Relaxed surfaces of Tb2S2Te (Pnma)

Miller indices refer to the conventional cell with roughly a = 11.3 Å, b = 4.1 Å, c = 11.0 Å. A slab's termination, or an adsorbate's site, needn't be the most stable one. Unless it was free, the lattice is the bulk crystal's, which may come from another functional.

A (100) slab (8 S, 8 Tb and 4 Te atoms), relaxed in r2SCAN with the first 6 atoms held:
20
Lattice="3.9377 0 0 0 10.9209 0 0 0 26.2372" pbc="T T F"
S 2.953 4.835 11.602
Tb 2.953 10.685 12.378
Te 0.984 2.112 12.856
Te 2.953 7.572 13.381
Tb 0.984 5.224 13.859
S 0.984 10.295 14.636
Te 2.953 9.04 7.38
Tb 0.984 10.854 8.563
S 0.984 5.984 8.894
S 2.953 1.823 9.276
Tb 2.953 7.281 10.087
Tb 0.984 3.649 10.171
S 0.984 9.489 10.834
S 2.953 4.029 15.403
Tb 2.953 9.109 16.066
Tb 0.984 1.821 16.15
S 0.984 7.283 16.961
S 2.953 0.523 17.343
Tb 2.953 5.394 17.674
Te 0.984 3.58 18.857

A (013) slab (32 S, 32 Tb and 16 Te atoms), relaxed in r2SCAN:
80
Lattice="11.3822 0 0 0 16.0877 0 0 0 25.0828" pbc="T T F"
Te 2.78 0.201 7.56
Te 2.911 8.245 7.56
Tb 3.801 2.982 8.188
Te 8.592 6.732 8.175
Tb 5.901 8.03 8.245
Tb 1.89 11.026 8.188
Te 8.481 14.776 8.175
Tb 11.172 16.074 8.245
S 10.105 2.445 8.261
S 5.324 5.204 8.311
S 6.968 10.489 8.261
S 0.367 13.248 8.311
S 1.645 4.837 8.712
S 4.046 12.881 8.712
S 6.081 1.786 9.017
Tb 0.181 7.069 9.04
S 10.992 9.83 9.017
Tb 5.51 15.113 9.04
Tb 7.799 3.949 9.31
Tb 9.274 11.993 9.31
Tb 0.115 3.118 10.407
Tb 3.65 5.873 10.439
Tb 5.577 11.162 10.407
Tb 2.041 13.917 10.439
S 0.413 0.082 10.856
S 10.107 5.428 10.88
S 5.278 8.126 10.856
S 6.966 13.472 10.88
Te 3.063 2.847 11.008
Te 2.628 10.891 11.008
S 1.418 7.592 11.397
S 4.274 15.636 11.397
Te 8.843 1.921 11.565
S 6.201 4.677 11.595
Te 8.231 9.965 11.565
S 10.872 12.721 11.595
Tb 5.819 1.818 11.835
Tb 11.254 9.862 11.835
Tb 7.784 6.92 11.932
Tb 9.289 14.964 11.932
Tb 2.093 0.754 13.151
Tb 0.128 5.856 13.247
Tb 3.598 8.798 13.151
Tb 5.563 13.9 13.247
S 0.51 2.997 13.488
Te 3.151 5.753 13.517
S 5.181 11.04 13.488
Te 2.54 13.797 13.517
S 7.109 0.082 13.686
S 9.965 8.125 13.686
Te 8.754 4.827 14.074
Te 8.319 12.87 14.074
S 4.416 2.246 14.203
S 6.104 7.592 14.227
S 1.275 10.289 14.203
S 10.969 15.636 14.227
Tb 9.341 1.801 14.644
Tb 7.732 9.844 14.644
Tb 5.806 4.556 14.675
Tb 11.268 12.6 14.675
Tb 2.108 3.725 15.772
Tb 3.583 11.769 15.772
Tb 5.872 0.605 16.043
Tb 11.201 8.648 16.043
S 0.39 5.888 16.066
S 5.301 13.932 16.066
S 7.336 2.837 16.371
S 9.737 10.881 16.371
S 11.015 2.47 16.772
S 4.414 5.229 16.822
Tb 5.481 7.688 16.838
S 6.058 10.514 16.772
S 1.277 13.273 16.822
Tb 0.21 15.732 16.838
Te 2.901 0.942 16.908
Tb 9.492 4.692 16.895
Te 2.79 8.985 16.908
Tb 7.582 12.736 16.895
Te 8.472 7.473 17.523
Te 8.602 15.517 17.523

A (111) slab (24 S, 24 Tb and 12 Te atoms), relaxed in r2SCAN:
60
Lattice="11.6091 0 0 1.3356 11.9698 0 0 0 25.4849" pbc="T T F"
Te 1.554 0.958 7.264
Te 6.352 1.352 7.806
S 2.994 4.085 7.864
S 4.675 8.447 8.025
Tb 2.672 10.152 8.041
S 9.791 2.412 8.214
S 11.746 9.63 8.672
Tb 0.511 3.479 8.924
Tb 8.906 0.04 9.072
Tb 3.781 1.882 9.196
Tb 4.191 6.024 9.167
Tb 7.715 3.506 9.522
Te 1.227 6.35 9.77
Te 7.282 6.558 9.77
Tb 10.063 7.798 9.799
S 8.52 10.033 9.951
Tb 5.829 9.252 10.375
S 3.41 10.684 10.459
S 4.946 3.814 10.787
S 9.941 4.716 10.756
S 1.536 2.544 11.242
S 7.991 1.599 11.349
Tb 1.598 8.911 11.367
S 3.97 7.42 11.612
Te 4.755 0.075 11.665
Te 11.902 11.663 11.673
S 10.612 8.333 12.348
Tb 10.453 2.614 12.396
Tb 9.02 10.886 12.53
Tb 2.993 4.775 12.63
Tb 1.938 0.317 12.855
Tb 8.856 6.175 12.955
Tb 6.087 2.478 13.089
S 7.264 8.728 13.137
Te 11.785 5.017 13.82
Te 5.974 5.399 13.812
S 2.297 9.641 13.873
S 8.549 3.493 14.136
Tb 4.669 8.151 14.118
S 3.395 2.548 14.243
S 6.599 0.376 14.729
S 11.594 1.277 14.698
S 2.857 6.377 15.026
Tb 12.047 7.81 15.11
S 9.356 7.029 15.534
Tb 7.812 9.263 15.686
Te 10.594 10.504 15.715
Te 5.04 10.711 15.715
Tb 8.825 1.586 15.963
Tb 1.15 3.21 16.289
Tb 2.076 11.038 16.318
Tb 7.634 5.051 16.413
Tb 4.42 1.613 16.56
S 6.13 7.431 16.813
S 6.749 2.68 17.271
Tb 3.594 6.91 17.444
S 1.592 8.615 17.46
S 1.937 1.007 17.621
Te 10.188 3.74 17.679
Te 3.377 4.133 18.221

A (301) slab (24 S, 24 Tb and 12 Te atoms), relaxed in r2SCAN with the first 22 atoms held:
60
Lattice="3.9377 0 0 0 34.6835 0 0 0 26.0947" pbc="T T F"
S 0.984 5.079 11.237
S 2.953 8.083 11.274
S 0.984 28.925 11.587
Te 2.953 15.75 11.706
S 0.984 12.766 11.998
S 0.984 25.112 12.172
Tb 0.984 9.965 12.321
Tb 2.953 27.238 12.517
Tb 0.984 0.023 12.773
Tb 0.984 17.811 12.928
Te 0.984 21.08 13.002
Te 2.953 2.398 13.092
Tb 2.953 5.667 13.167
Tb 2.953 23.455 13.322
Tb 0.984 30.923 13.577
Tb 2.953 13.513 13.774
S 2.953 33.049 13.923
S 2.953 10.712 14.097
Te 0.984 7.728 14.388
S 2.953 29.236 14.508
S 0.984 15.395 14.821
S 2.953 18.399 14.858
Te 2.953 5.694 7.857
S 2.953 32.311 8.047
S 0.984 18.555 8.057
S 0.984 2.14 8.409
S 0.984 14.776 8.675
Tb 0.984 34.139 8.824
Tb 2.953 16.926 8.937
Te 2.953 26.843 9.124
Te 0.984 10.677 9.219
Tb 0.984 7.247 9.556
S 2.953 22.638 9.64
Tb 0.984 24.602 9.6
Tb 2.953 13.13 9.837
Tb 2.953 30.219 9.814
Tb 2.953 3.191 9.863
Tb 0.984 20.442 9.953
S 2.953 0.285 10.653
S 2.953 18.896 10.961
Te 0.984 32.111 10.985
S 0.984 4.582 15.134
Te 2.953 26.05 15.11
S 0.984 23.192 15.442
Tb 2.953 3.036 16.142
Tb 0.984 20.286 16.232
Tb 0.984 10.347 16.258
Tb 0.984 27.942 16.28
S 0.984 0.84 16.455
Tb 2.953 16.231 16.538
Tb 2.953 33.559 16.494
Te 2.953 12.801 16.876
Te 0.984 31.318 16.971
Tb 0.984 6.551 17.158
Tb 2.953 24.023 17.271
S 2.953 8.701 17.419
S 2.953 21.337 17.686
S 2.953 4.922 18.038
S 0.984 25.85 18.048
Te 0.984 17.783 18.237
